Relaxed surfaces of Ru8B3 (P63/mmc)

Miller indices refer to the conventional cell with roughly a = 5.6 Å, c = 9.8 Å. A slab's termination, or an adsorbate's site, needn't be the most stable one. Unless it was free, the lattice is the bulk crystal's, which may come from another functional.

A (10-10) slab (12 B and 32 Ru atoms), relaxed in r2SCAN:
44
Lattice="5.5481 0 0 0 9.8164 0 0 0 22.5116" pbc="T T F"
Ru 2.774 0.975 7.337
Ru 2.774 3.933 7.337
Ru 0 1.024 7.353
Ru 0 3.885 7.353
B 2.774 7.362 7.421
B 1.437 2.454 7.923
B 4.111 2.454 7.923
Ru 1.347 5.99 8.072
Ru 4.201 5.99 8.072
Ru 1.347 8.735 8.072
Ru 4.201 8.735 8.072
Ru 1.321 1.072 9.638
Ru 4.227 1.072 9.638
Ru 1.321 3.836 9.638
Ru 4.227 3.836 9.638
B 1.423 7.362 9.682
B 4.125 7.362 9.682
B 2.774 2.454 10.393
Ru 2.774 5.93 10.464
Ru 0 5.982 10.475
Ru 0 8.743 10.475
Ru 2.774 8.795 10.464
Ru 0 1.021 12.047
Ru 2.774 1.074 12.037
Ru 2.774 3.834 12.037
Ru 0 3.887 12.047
B 0 7.362 12.118
B 1.351 2.454 12.83
B 4.198 2.454 12.83
Ru 1.453 5.981 12.873
Ru 4.095 5.981 12.873
Ru 1.453 8.744 12.873
Ru 4.095 8.744 12.873
Ru 1.427 1.081 14.44
Ru 4.121 1.081 14.44
Ru 1.427 3.827 14.44
Ru 4.121 3.827 14.44
B 1.337 7.362 14.589
B 4.211 7.362 14.589
B 0 2.454 15.091
Ru 0 5.883 15.174
Ru 2.774 5.932 15.158
Ru 0 8.842 15.174
Ru 2.774 8.793 15.158

A (10-10) slab with N added as an adsorbate (24 B, 1 N and 64 Ru atoms), relaxed in r2SCAN with the first 44 atoms held:
89
Lattice="-11.0962 0 0 -5.5481 -9.8164 0 0 0 22.5116" pbc="T T F"
Ru -13.87 -8.842 6.087
Ru -11.096 -8.793 6.103
Ru -8.322 -8.842 6.087
Ru -5.548 -8.793 6.103
Ru -13.87 -5.883 6.087
Ru -11.096 -5.932 6.103
Ru -8.322 -5.883 6.087
Ru -5.548 -5.932 6.103
B -8.322 -2.454 6.171
B -2.774 -2.454 6.171
B -15.208 -7.362 6.673
B -12.533 -7.362 6.673
B -9.659 -7.362 6.673
B -6.985 -7.362 6.673
Ru -12.443 -3.827 6.822
Ru -9.749 -3.827 6.822
Ru -6.895 -3.827 6.822
Ru -4.201 -3.827 6.822
Ru -9.749 -1.081 6.822
Ru -6.895 -1.081 6.822
Ru -4.201 -1.081 6.822
Ru -1.347 -1.081 6.822
Ru -15.323 -8.744 8.388
Ru -12.417 -8.744 8.388
Ru -9.775 -8.744 8.388
Ru -6.869 -8.744 8.388
Ru -12.417 -5.981 8.388
Ru -9.775 -5.981 8.388
Ru -6.869 -5.981 8.388
Ru -4.227 -5.981 8.388
B -9.673 -2.454 8.432
B -6.972 -2.454 8.432
B -4.125 -2.454 8.432
B -1.423 -2.454 8.432
B -13.87 -7.362 9.143
B -8.322 -7.362 9.143
Ru -8.322 -3.887 9.214
Ru -2.774 -3.887 9.214
Ru -11.096 -3.834 9.225
Ru -5.548 -3.834 9.225
Ru -11.096 -1.074 9.225
Ru -5.548 -1.074 9.225
Ru -8.322 -1.021 9.214
Ru -2.774 -1.021 9.214
Ru -11.096 -8.799 10.791
Ru -5.548 -8.796 10.778
Ru -13.855 -8.74 10.774
Ru -8.338 -8.74 10.774
Ru -13.866 -5.978 10.785
Ru -8.327 -5.978 10.785
Ru -11.096 -5.926 10.801
Ru -5.548 -5.944 10.807
B -11.096 -2.451 10.876
B -5.548 -2.463 10.868
B -12.439 -7.357 11.573
B -9.753 -7.357 11.573
B -6.912 -7.363 11.582
B -4.184 -7.363 11.582
Ru -12.559 -3.825 11.621
Ru -9.633 -3.825 11.621
Ru -6.997 -3.849 11.627
Ru -4.099 -3.849 11.628
Ru -9.635 -1.058 11.623
Ru -7 -1.081 11.615
Ru -4.096 -1.081 11.615
Ru -1.461 -1.058 11.623
Ru -15.19 -8.749 13.171
Ru -12.546 -8.74 13.175
Ru -9.646 -8.74 13.175
Ru -7.002 -8.749 13.171
Ru -12.515 -5.982 13.183
Ru -9.677 -5.982 13.184
Ru -6.957 -6.035 13.228
Ru -4.139 -6.035 13.228
B -6.865 -2.467 13.328
B -4.231 -2.467 13.328
B -9.708 -2.424 13.354
B -1.389 -2.424 13.354
B -11.096 -7.38 13.805
Ru -5.549 -3.958 13.926
Ru -11.097 -3.866 13.894
Ru -8.309 -3.911 13.892
Ru -2.787 -3.91 13.892
Ru -8.269 -1.059 13.947
Ru -2.828 -1.059 13.947
Ru -5.548 -0.96 13.91
Ru -11.096 -0.934 13.945
B -5.548 -7.416 14.193
N -5.549 -8.773 14.67

A (10-10) slab with N added as an adsorbate (24 B, 1 N and 64 Ru atoms), relaxed in r2SCAN with the first 44 atoms held:
89
Lattice="-11.0962 0 0 -5.5481 -9.8164 0 0 0 22.5116" pbc="T T F"
Ru -13.87 -8.842 6.087
Ru -11.096 -8.793 6.103
Ru -8.322 -8.842 6.087
Ru -5.548 -8.793 6.103
Ru -13.87 -5.883 6.087
Ru -11.096 -5.932 6.103
Ru -8.322 -5.883 6.087
Ru -5.548 -5.932 6.103
B -8.322 -2.454 6.171
B -2.774 -2.454 6.171
B -15.208 -7.362 6.673
B -12.533 -7.362 6.673
B -9.659 -7.362 6.673
B -6.985 -7.362 6.673
Ru -12.443 -3.827 6.822
Ru -9.749 -3.827 6.822
Ru -6.895 -3.827 6.822
Ru -4.201 -3.827 6.822
Ru -9.749 -1.081 6.822
Ru -6.895 -1.081 6.822
Ru -4.201 -1.081 6.822
Ru -1.347 -1.081 6.822
Ru -15.323 -8.744 8.388
Ru -12.417 -8.744 8.388
Ru -9.775 -8.744 8.388
Ru -6.869 -8.744 8.388
Ru -12.417 -5.981 8.388
Ru -9.775 -5.981 8.388
Ru -6.869 -5.981 8.388
Ru -4.227 -5.981 8.388
B -9.673 -2.454 8.432
B -6.972 -2.454 8.432
B -4.125 -2.454 8.432
B -1.423 -2.454 8.432
B -13.87 -7.362 9.143
B -8.322 -7.362 9.143
Ru -8.322 -3.887 9.214
Ru -2.774 -3.887 9.214
Ru -11.096 -3.834 9.225
Ru -5.548 -3.834 9.225
Ru -11.096 -1.074 9.225
Ru -5.548 -1.074 9.225
Ru -8.322 -1.021 9.214
Ru -2.774 -1.021 9.214
Ru -11.084 -8.789 10.779
Ru -5.56 -8.789 10.779
Ru -13.87 -8.747 10.786
Ru -8.322 -8.739 10.788
Ru -13.87 -5.992 10.791
Ru -8.322 -5.982 10.781
Ru -11.1 -5.93 10.794
Ru -5.544 -5.93 10.794
B -11.083 -2.455 10.867
B -5.561 -2.455 10.867
B -12.447 -7.382 11.59
B -9.745 -7.35 11.581
B -6.9 -7.35 11.581
B -4.197 -7.382 11.59
Ru -12.55 -3.835 11.612
Ru -9.644 -3.84 11.619
Ru -7 -3.84 11.619
Ru -4.095 -3.835 11.612
Ru -9.66 -1.051 11.619
Ru -6.984 -1.051 11.619
Ru -4.103 -1.064 11.611
Ru -1.445 -1.064 11.611
Ru -9.692 -8.714 13.185
Ru -6.952 -8.714 13.185
Ru -12.51 -5.953 13.184
Ru -9.65 -5.968 13.192
Ru -6.994 -5.968 13.192
Ru -4.134 -5.953 13.184
Ru -15.23 -8.679 13.294
Ru -12.51 -8.679 13.294
B -12.444 -2.447 13.316
B -9.812 -2.437 13.312
B -6.833 -2.437 13.312
B -4.201 -2.447 13.316
B -11.063 -7.305 13.875
B -5.581 -7.305 13.875
Ru -11.098 -3.928 13.928
Ru -5.546 -3.928 13.928
Ru -2.774 -3.873 13.905
Ru -8.322 -3.82 13.902
Ru -11.144 -0.997 13.947
Ru -8.322 -1.035 13.89
Ru -5.5 -0.997 13.947
Ru -2.774 -0.991 13.887
N -13.87 -9.072 14.626

A (10-10) slab with O added as an adsorbate (24 B, 1 O and 64 Ru atoms), relaxed in r2SCAN with the first 44 atoms held:
89
Lattice="-11.0962 0 0 -5.5481 -9.8164 0 0 0 22.5116" pbc="T T F"
Ru -13.87 -8.842 6.087
Ru -11.096 -8.793 6.103
Ru -8.322 -8.842 6.087
Ru -5.548 -8.793 6.103
Ru -13.87 -5.883 6.087
Ru -11.096 -5.932 6.103
Ru -8.322 -5.883 6.087
Ru -5.548 -5.932 6.103
B -8.322 -2.454 6.171
B -2.774 -2.454 6.171
B -15.208 -7.362 6.673
B -12.533 -7.362 6.673
B -9.659 -7.362 6.673
B -6.985 -7.362 6.673
Ru -12.443 -3.827 6.822
Ru -9.749 -3.827 6.822
Ru -6.895 -3.827 6.822
Ru -4.201 -3.827 6.822
Ru -9.749 -1.081 6.822
Ru -6.895 -1.081 6.822
Ru -4.201 -1.081 6.822
Ru -1.347 -1.081 6.822
Ru -15.323 -8.744 8.388
Ru -12.417 -8.744 8.388
Ru -9.775 -8.744 8.388
Ru -6.869 -8.744 8.388
Ru -12.417 -5.981 8.388
Ru -9.775 -5.981 8.388
Ru -6.869 -5.981 8.388
Ru -4.227 -5.981 8.388
B -9.673 -2.454 8.432
B -6.972 -2.454 8.432
B -4.125 -2.454 8.432
B -1.423 -2.454 8.432
B -13.87 -7.362 9.143
B -8.322 -7.362 9.143
Ru -8.322 -3.887 9.214
Ru -2.774 -3.887 9.214
Ru -11.096 -3.834 9.225
Ru -5.548 -3.834 9.225
Ru -11.096 -1.074 9.225
Ru -5.548 -1.074 9.225
Ru -8.322 -1.021 9.214
Ru -2.774 -1.021 9.214
Ru -11.105 -8.796 10.794
Ru -5.561 -8.793 10.796
Ru -13.872 -8.743 10.791
Ru -8.332 -8.739 10.776
Ru -13.872 -5.981 10.791
Ru -8.332 -5.985 10.776
Ru -11.105 -5.929 10.794
Ru -5.561 -5.932 10.796
B -11.087 -2.451 10.875
B -5.539 -2.457 10.875
B -12.449 -7.362 11.579
B -9.753 -7.362 11.576
B -6.914 -7.362 11.599
B -4.207 -7.362 11.557
Ru -9.644 -3.851 11.621
Ru -4.088 -3.857 11.626
Ru -12.556 -3.829 11.618
Ru -7.005 -3.844 11.619
Ru -9.636 -1.051 11.626
Ru -7.008 -1.079 11.618
Ru -4.096 -1.057 11.621
Ru -1.457 -1.064 11.619
Ru -15.241 -8.702 13.169
Ru -12.521 -8.742 13.182
Ru -9.672 -8.732 13.19
Ru -6.977 -8.726 13.211
Ru -12.521 -5.983 13.182
Ru -9.672 -5.992 13.19
Ru -6.977 -5.999 13.211
Ru -4.145 -6.023 13.169
B -6.891 -2.462 13.332
B -4.195 -2.465 13.323
B -12.439 -2.447 13.332
B -9.743 -2.443 13.323
B -11.106 -7.362 13.839
Ru -11.088 -3.922 13.914
Ru -8.327 -3.9 13.896
Ru -5.553 -3.934 13.912
Ru -2.76 -3.879 13.907
Ru -11.101 -0.974 13.912
Ru -8.308 -1.029 13.907
Ru -5.54 -0.987 13.914
Ru -2.779 -1.008 13.896
B -5.693 -7.362 14.247
O -4.54 -7.362 14.903

A (10-10) slab with O added as an adsorbate (24 B, 1 O and 64 Ru atoms), relaxed in r2SCAN with the first 44 atoms held:
89
Lattice="-11.0962 0 0 -5.5481 -9.8164 0 0 0 22.5116" pbc="T T F"
Ru -13.87 -8.842 6.087
Ru -11.096 -8.793 6.103
Ru -8.322 -8.842 6.087
Ru -5.548 -8.793 6.103
Ru -13.87 -5.883 6.087
Ru -11.096 -5.932 6.103
Ru -8.322 -5.883 6.087
Ru -5.548 -5.932 6.103
B -8.322 -2.454 6.171
B -2.774 -2.454 6.171
B -15.208 -7.362 6.673
B -12.533 -7.362 6.673
B -9.659 -7.362 6.673
B -6.985 -7.362 6.673
Ru -12.443 -3.827 6.822
Ru -9.749 -3.827 6.822
Ru -6.895 -3.827 6.822
Ru -4.201 -3.827 6.822
Ru -9.749 -1.081 6.822
Ru -6.895 -1.081 6.822
Ru -4.201 -1.081 6.822
Ru -1.347 -1.081 6.822
Ru -15.323 -8.744 8.388
Ru -12.417 -8.744 8.388
Ru -9.775 -8.744 8.388
Ru -6.869 -8.744 8.388
Ru -12.417 -5.981 8.388
Ru -9.775 -5.981 8.388
Ru -6.869 -5.981 8.388
Ru -4.227 -5.981 8.388
B -9.673 -2.454 8.432
B -6.972 -2.454 8.432
B -4.125 -2.454 8.432
B -1.423 -2.454 8.432
B -13.87 -7.362 9.143
B -8.322 -7.362 9.143
Ru -8.322 -3.887 9.214
Ru -2.774 -3.887 9.214
Ru -11.096 -3.834 9.225
Ru -5.548 -3.834 9.225
Ru -11.096 -1.074 9.225
Ru -5.548 -1.074 9.225
Ru -8.322 -1.021 9.214
Ru -2.774 -1.021 9.214
Ru -11.096 -8.802 10.795
Ru -5.548 -8.797 10.799
Ru -13.874 -8.745 10.796
Ru -8.319 -8.745 10.796
Ru -13.869 -5.984 10.779
Ru -8.323 -5.984 10.779
Ru -11.096 -5.932 10.791
Ru -5.548 -5.939 10.799
B -5.548 -2.46 10.864
B -11.096 -2.45 10.873
B -12.444 -7.362 11.567
B -9.749 -7.362 11.567
B -6.904 -7.361 11.589
B -4.193 -7.361 11.589
Ru -12.549 -3.836 11.62
Ru -9.644 -3.836 11.62
Ru -6.998 -3.841 11.622
Ru -4.099 -3.841 11.622
Ru -9.634 -1.068 11.628
Ru -7.006 -1.086 11.619
Ru -4.09 -1.086 11.619
Ru -1.462 -1.068 11.628
Ru -15.213 -8.715 13.187
Ru -12.539 -8.743 13.175
Ru -9.654 -8.743 13.175
Ru -6.98 -8.715 13.187
Ru -12.525 -6 13.184
Ru -9.668 -6 13.184
Ru -6.983 -5.994 13.203
Ru -4.113 -5.994 13.203
B -12.427 -2.453 13.341
B -9.766 -2.453 13.341
B -6.877 -2.467 13.339
B -4.22 -2.467 13.339
B -11.096 -7.385 13.814
Ru -11.096 -3.947 13.908
Ru -8.323 -3.9 13.891
Ru -5.548 -3.943 13.929
Ru -2.773 -3.9 13.891
Ru -8.305 -1.059 13.908
Ru -2.792 -1.059 13.908
Ru -11.096 -0.975 13.899
Ru -5.548 -0.971 13.906
B -5.548 -7.215 14.204
O -5.548 -8.342 14.912

A (10-10) slab with O added as an adsorbate (24 B, 1 O and 64 Ru atoms), relaxed in r2SCAN with the first 44 atoms held:
89
Lattice="-11.0962 0 0 -5.5481 -9.8164 0 0 0 22.5116" pbc="T T F"
Ru -13.87 -8.842 6.087
Ru -11.096 -8.793 6.103
Ru -8.322 -8.842 6.087
Ru -5.548 -8.793 6.103
Ru -13.87 -5.883 6.087
Ru -11.096 -5.932 6.103
Ru -8.322 -5.883 6.087
Ru -5.548 -5.932 6.103
B -8.322 -2.454 6.171
B -2.774 -2.454 6.171
B -15.208 -7.362 6.673
B -12.533 -7.362 6.673
B -9.659 -7.362 6.673
B -6.985 -7.362 6.673
Ru -12.443 -3.827 6.822
Ru -9.749 -3.827 6.822
Ru -6.895 -3.827 6.822
Ru -4.201 -3.827 6.822
Ru -9.749 -1.081 6.822
Ru -6.895 -1.081 6.822
Ru -4.201 -1.081 6.822
Ru -1.347 -1.081 6.822
Ru -15.323 -8.744 8.388
Ru -12.417 -8.744 8.388
Ru -9.775 -8.744 8.388
Ru -6.869 -8.744 8.388
Ru -12.417 -5.981 8.388
Ru -9.775 -5.981 8.388
Ru -6.869 -5.981 8.388
Ru -4.227 -5.981 8.388
B -9.673 -2.454 8.432
B -6.972 -2.454 8.432
B -4.125 -2.454 8.432
B -1.423 -2.454 8.432
B -13.87 -7.362 9.143
B -8.322 -7.362 9.143
Ru -8.322 -3.887 9.214
Ru -2.774 -3.887 9.214
Ru -11.096 -3.834 9.225
Ru -5.548 -3.834 9.225
Ru -11.096 -1.074 9.225
Ru -5.548 -1.074 9.225
Ru -8.322 -1.021 9.214
Ru -2.774 -1.021 9.214
Ru -11.087 -8.793 10.789
Ru -5.557 -8.793 10.789
Ru -13.87 -8.746 10.785
Ru -8.322 -8.74 10.791
Ru -13.87 -5.993 10.793
Ru -8.322 -5.982 10.782
Ru -11.1 -5.93 10.792
Ru -5.545 -5.93 10.792
B -11.088 -2.457 10.866
B -5.556 -2.457 10.866
B -12.436 -7.38 11.596
B -4.208 -7.38 11.596
B -9.745 -7.35 11.582
B -6.899 -7.35 11.582
Ru -12.549 -3.839 11.615
Ru -9.646 -3.839 11.616
Ru -6.999 -3.839 11.616
Ru -4.096 -3.839 11.615
Ru -9.66 -1.056 11.615
Ru -6.984 -1.056 11.615
Ru -4.101 -1.071 11.614
Ru -1.447 -1.071 11.614
Ru -9.687 -8.726 13.182
Ru -6.957 -8.726 13.182
Ru -12.521 -5.958 13.186
Ru -9.653 -5.975 13.195
Ru -6.991 -5.975 13.195
Ru -4.123 -5.958 13.186
Ru -15.212 -8.711 13.253
Ru -12.529 -8.711 13.253
B -12.436 -2.451 13.322
B -4.208 -2.451 13.322
B -9.822 -2.435 13.315
B -6.823 -2.435 13.315
B -11.081 -7.334 13.835
B -5.564 -7.334 13.835
Ru -11.096 -3.937 13.928
Ru -5.549 -3.937 13.928
Ru -2.774 -3.865 13.91
Ru -8.322 -3.81 13.89
Ru -8.322 -1.056 13.898
Ru -2.774 -1 13.893
Ru -11.14 -0.994 13.954
Ru -5.504 -0.994 13.954
O -13.87 -9.069 14.715

A (10-10) slab with O added as an adsorbate (24 B, 1 O and 64 Ru atoms), relaxed in r2SCAN with the first 44 atoms held:
89
Lattice="-11.0962 0 0 -5.5481 -9.8164 0 0 0 22.5116" pbc="T T F"
Ru -13.87 -8.842 6.087
Ru -11.096 -8.793 6.103
Ru -8.322 -8.842 6.087
Ru -5.548 -8.793 6.103
Ru -13.87 -5.883 6.087
Ru -11.096 -5.932 6.103
Ru -8.322 -5.883 6.087
Ru -5.548 -5.932 6.103
B -8.322 -2.454 6.171
B -2.774 -2.454 6.171
B -15.208 -7.362 6.673
B -12.533 -7.362 6.673
B -9.659 -7.362 6.673
B -6.985 -7.362 6.673
Ru -12.443 -3.827 6.822
Ru -9.749 -3.827 6.822
Ru -6.895 -3.827 6.822
Ru -4.201 -3.827 6.822
Ru -9.749 -1.081 6.822
Ru -6.895 -1.081 6.822
Ru -4.201 -1.081 6.822
Ru -1.347 -1.081 6.822
Ru -15.323 -8.744 8.388
Ru -12.417 -8.744 8.388
Ru -9.775 -8.744 8.388
Ru -6.869 -8.744 8.388
Ru -12.417 -5.981 8.388
Ru -9.775 -5.981 8.388
Ru -6.869 -5.981 8.388
Ru -4.227 -5.981 8.388
B -9.673 -2.454 8.432
B -6.972 -2.454 8.432
B -4.125 -2.454 8.432
B -1.423 -2.454 8.432
B -13.87 -7.362 9.143
B -8.322 -7.362 9.143
Ru -8.322 -3.887 9.214
Ru -2.774 -3.887 9.214
Ru -11.096 -3.834 9.225
Ru -5.548 -3.834 9.225
Ru -11.096 -1.074 9.225
Ru -5.548 -1.074 9.225
Ru -8.322 -1.021 9.214
Ru -2.774 -1.021 9.214
Ru -11.096 -8.795 10.79
Ru -5.548 -8.793 10.802
Ru -13.874 -8.742 10.786
Ru -8.319 -8.742 10.786
Ru -13.874 -5.982 10.786
Ru -8.319 -5.982 10.786
Ru -11.096 -5.93 10.79
Ru -5.548 -5.932 10.802
B -5.548 -2.459 10.868
B -11.096 -2.45 10.868
B -12.446 -7.362 11.571
B -9.746 -7.362 11.571
B -6.897 -7.362 11.585
B -4.2 -7.362 11.585
Ru -12.552 -3.835 11.618
Ru -9.641 -3.835 11.618
Ru -7.005 -3.832 11.623
Ru -4.091 -3.832 11.623
Ru -9.639 -1.076 11.623
Ru -7.003 -1.073 11.618
Ru -4.093 -1.073 11.618
Ru -1.457 -1.076 11.623
Ru -15.223 -8.729 13.184
Ru -12.519 -8.732 13.182
Ru -9.674 -8.732 13.182
Ru -6.97 -8.729 13.184
Ru -12.519 -5.993 13.182
Ru -9.674 -5.993 13.182
Ru -6.97 -5.996 13.184
Ru -4.127 -5.996 13.184
B -12.444 -2.459 13.344
B -9.748 -2.459 13.344
B -6.896 -2.449 13.344
B -4.2 -2.449 13.344
B -11.096 -7.362 13.843
Ru -11.096 -3.93 13.923
Ru -8.32 -3.895 13.892
Ru -5.548 -3.942 13.887
Ru -2.776 -3.895 13.892
Ru -11.096 -0.966 13.887
Ru -8.324 -1.013 13.892
Ru -5.548 -0.978 13.923
Ru -2.772 -1.013 13.892
B -5.548 -7.362 14.293
O -5.548 -7.362 15.554

A (10-10) slab (24 B and 64 Ru atoms), relaxed in r2SCAN with the first 44 atoms held:
88
Lattice="-11.0962 0 0 -5.5481 -9.8164 0 0 0 22.5116" pbc="T T F"
Ru -13.87 -8.842 6.087
Ru -11.096 -8.793 6.103
Ru -8.322 -8.842 6.087
Ru -5.548 -8.793 6.103
Ru -13.87 -5.883 6.087
Ru -11.096 -5.932 6.103
Ru -8.322 -5.883 6.087
Ru -5.548 -5.932 6.103
B -8.322 -2.454 6.171
B -2.774 -2.454 6.171
B -15.208 -7.362 6.673
B -12.533 -7.362 6.673
B -9.659 -7.362 6.673
B -6.985 -7.362 6.673
Ru -12.443 -3.827 6.822
Ru -9.749 -3.827 6.822
Ru -6.895 -3.827 6.822
Ru -4.201 -3.827 6.822
Ru -9.749 -1.081 6.822
Ru -6.895 -1.081 6.822
Ru -4.201 -1.081 6.822
Ru -1.347 -1.081 6.822
Ru -15.323 -8.744 8.388
Ru -12.417 -8.744 8.388
Ru -9.775 -8.744 8.388
Ru -6.869 -8.744 8.388
Ru -12.417 -5.981 8.388
Ru -9.775 -5.981 8.388
Ru -6.869 -5.981 8.388
Ru -4.227 -5.981 8.388
B -9.673 -2.454 8.432
B -6.972 -2.454 8.432
B -4.125 -2.454 8.432
B -1.423 -2.454 8.432
B -13.87 -7.362 9.143
B -8.322 -7.362 9.143
Ru -8.322 -3.887 9.214
Ru -2.774 -3.887 9.214
Ru -11.096 -3.834 9.225
Ru -5.548 -3.834 9.225
Ru -11.096 -1.074 9.225
Ru -5.548 -1.074 9.225
Ru -8.322 -1.021 9.214
Ru -2.774 -1.021 9.214
Ru -11.096 -8.795 10.796
Ru -5.548 -8.796 10.797
Ru -13.87 -8.742 10.785
Ru -8.322 -8.742 10.786
Ru -13.87 -5.982 10.785
Ru -8.322 -5.982 10.786
Ru -11.096 -5.929 10.796
Ru -5.548 -5.929 10.797
B -11.096 -2.454 10.868
B -5.548 -2.454 10.868
B -12.448 -7.362 11.578
B -9.745 -7.362 11.578
B -6.899 -7.362 11.578
B -4.196 -7.362 11.578
Ru -12.55 -3.835 11.621
Ru -9.642 -3.836 11.621
Ru -7.002 -3.836 11.621
Ru -4.094 -3.836 11.621
Ru -9.642 -1.073 11.621
Ru -7.002 -1.073 11.621
Ru -4.094 -1.072 11.621
Ru -1.454 -1.073 11.621
Ru -15.217 -8.733 13.189
Ru -12.524 -8.734 13.189
Ru -9.668 -8.733 13.189
Ru -6.975 -8.734 13.189
Ru -12.524 -5.991 13.189
Ru -9.668 -5.991 13.189
Ru -6.975 -5.991 13.189
Ru -4.121 -5.991 13.189
B -12.429 -2.456 13.337
B -9.762 -2.455 13.336
B -6.881 -2.453 13.337
B -4.214 -2.453 13.336
B -11.096 -7.362 13.842
B -5.547 -7.362 13.842
Ru -11.095 -3.938 13.922
Ru -8.322 -3.882 13.904
Ru -5.547 -3.936 13.921
Ru -2.774 -3.882 13.904
Ru -11.095 -0.972 13.921
Ru -8.322 -1.026 13.904
Ru -5.547 -0.971 13.922
Ru -2.773 -1.026 13.904

A (0001) slab (6 B and 16 Ru atoms), relaxed in r2SCAN:
22
Lattice="5.5481 0 0 -2.7741 4.8048 0 0 0 22.1625" pbc="T T F"
Ru 1.468 0.848 7.337
Ru 4.08 0.848 7.337
Ru 2.774 3.109 7.337
Ru 0 3.203 7.305
B 0 1.571 8.617
B -1.413 4.019 8.617
B 1.413 4.019 8.617
Ru 1.419 0.819 10.041
Ru 4.129 0.819 10.041
Ru 0 3.203 10.039
Ru 2.774 3.167 10.041
Ru 0 1.638 12.121
Ru 2.774 1.602 12.124
Ru -1.355 3.986 12.121
Ru 1.355 3.986 12.121
B 1.361 0.786 13.546
B 4.187 0.786 13.546
B 2.774 3.234 13.546
Ru 0 1.695 14.826
Ru -1.306 3.957 14.826
Ru 1.306 3.957 14.826
Ru 2.774 1.602 14.858

A (0001) slab with N added as an adsorbate (18 B, 1 N and 48 Ru atoms), relaxed in r2SCAN with the first 33 atoms held:
67
Lattice="0 9.6096 0 -8.3222 4.8048 0 0 0 22.1625" pbc="T T F"
Ru -1.468 0.848 6.087
Ru -2.774 3.109 6.087
Ru -5.548 3.203 6.055
Ru 0 3.203 6.055
Ru -6.854 5.653 6.087
Ru -4.242 5.653 6.087
Ru -1.306 5.653 6.087
Ru -5.548 7.914 6.087
Ru 0 7.914 6.087
Ru -2.774 8.008 6.055
Ru -7.016 10.457 6.087
Ru -4.08 10.457 6.087
B 0 1.571 7.367
B -6.962 4.019 7.367
B -4.135 4.019 7.367
B -1.413 4.019 7.367
B -2.774 6.376 7.367
B -6.909 8.824 7.367
B -4.187 8.824 7.367
B -1.361 8.824 7.367
B -5.548 11.181 7.367
Ru -1.419 0.819 8.791
Ru -5.548 3.203 8.789
Ru -2.774 3.167 8.791
Ru 0 3.203 8.789
Ru -6.903 5.624 8.791
Ru -4.193 5.624 8.791
Ru -1.355 5.624 8.791
Ru -5.548 7.971 8.791
Ru -2.774 8.008 8.789
Ru 0 7.971 8.791
Ru -6.967 10.429 8.791
Ru -4.129 10.429 8.791
Ru 0 1.635 10.886
Ru -6.897 3.995 10.857
Ru -4.189 3.975 10.857
Ru -1.358 3.987 10.886
Ru -5.542 6.403 10.867
Ru -2.763 6.444 10.857
Ru 0 6.414 10.867
Ru -6.964 8.792 10.886
Ru -4.134 8.78 10.857
Ru -1.425 8.799 10.857
Ru -5.559 11.249 10.857
Ru -2.781 11.207 10.867
B -1.392 0.822 12.297
B -2.759 3.189 12.297
B -6.93 5.626 12.297
B -4.115 5.579 12.269
B -1.367 5.6 12.297
B -5.564 7.993 12.297
B 0 8.062 12.269
B -6.956 10.404 12.297
B -4.208 10.384 12.269
Ru -6.889 3.991 13.571
Ru -4.195 3.971 13.571
Ru -5.469 6.361 13.601
Ru -2.762 6.453 13.571
Ru 0 6.497 13.601
Ru -4.127 8.775 13.571
Ru -1.433 8.796 13.571
Ru -2.853 11.166 13.601
Ru -5.56 11.257 13.571
Ru 0 1.555 13.661
Ru -1.428 4.027 13.661
Ru -6.895 8.832 13.661
N 0 3.203 14.626

A (0001) slab with N added as an adsorbate (18 B, 1 N and 48 Ru atoms), relaxed in r2SCAN with the first 33 atoms held:
67
Lattice="0 9.6096 0 -8.3222 4.8048 0 0 0 22.1625" pbc="T T F"
Ru -1.468 0.848 6.087
Ru -2.774 3.109 6.087
Ru -5.548 3.203 6.055
Ru 0 3.203 6.055
Ru -6.854 5.653 6.087
Ru -4.242 5.653 6.087
Ru -1.306 5.653 6.087
Ru -5.548 7.914 6.087
Ru 0 7.914 6.087
Ru -2.774 8.008 6.055
Ru -7.016 10.457 6.087
Ru -4.08 10.457 6.087
B 0 1.571 7.367
B -6.962 4.019 7.367
B -4.135 4.019 7.367
B -1.413 4.019 7.367
B -2.774 6.376 7.367
B -6.909 8.824 7.367
B -4.187 8.824 7.367
B -1.361 8.824 7.367
B -5.548 11.181 7.367
Ru -1.419 0.819 8.791
Ru -5.548 3.203 8.789
Ru -2.774 3.167 8.791
Ru 0 3.203 8.789
Ru -6.903 5.624 8.791
Ru -4.193 5.624 8.791
Ru -1.355 5.624 8.791
Ru -5.548 7.971 8.791
Ru -2.774 8.008 8.789
Ru 0 7.971 8.791
Ru -6.967 10.429 8.791
Ru -4.129 10.429 8.791
Ru -0.015 1.635 10.871
Ru -6.91 3.993 10.868
Ru -4.186 3.993 10.868
Ru -1.352 3.978 10.869
Ru -5.548 6.393 10.893
Ru -2.76 6.44 10.871
Ru -6.971 8.793 10.867
Ru -4.126 8.793 10.867
Ru -1.423 8.783 10.869
Ru -8.313 11.21 10.869
Ru -2.784 11.21 10.869
Ru -5.548 11.254 10.866
B -5.549 8.021 12.234
B -2.766 3.223 12.292
B -6.985 5.629 12.299
B -4.111 5.629 12.299
B -1.379 5.569 12.287
B -0.009 8.028 12.292
B -6.879 10.385 12.304
B -4.218 10.385 12.304
B -1.396 10.374 12.287
Ru -0.075 1.63 13.591
Ru -6.88 3.996 13.569
Ru -4.217 3.996 13.569
Ru -1.333 3.965 13.605
Ru -2.699 6.435 13.591
Ru -6.982 8.759 13.648
Ru -4.115 8.759 13.648
Ru -1.442 8.77 13.605
Ru -8.296 11.198 13.593
Ru -2.8 11.198 13.593
Ru -5.548 11.358 13.565
Ru -5.549 6.396 13.661
N -5.548 8.036 14.709
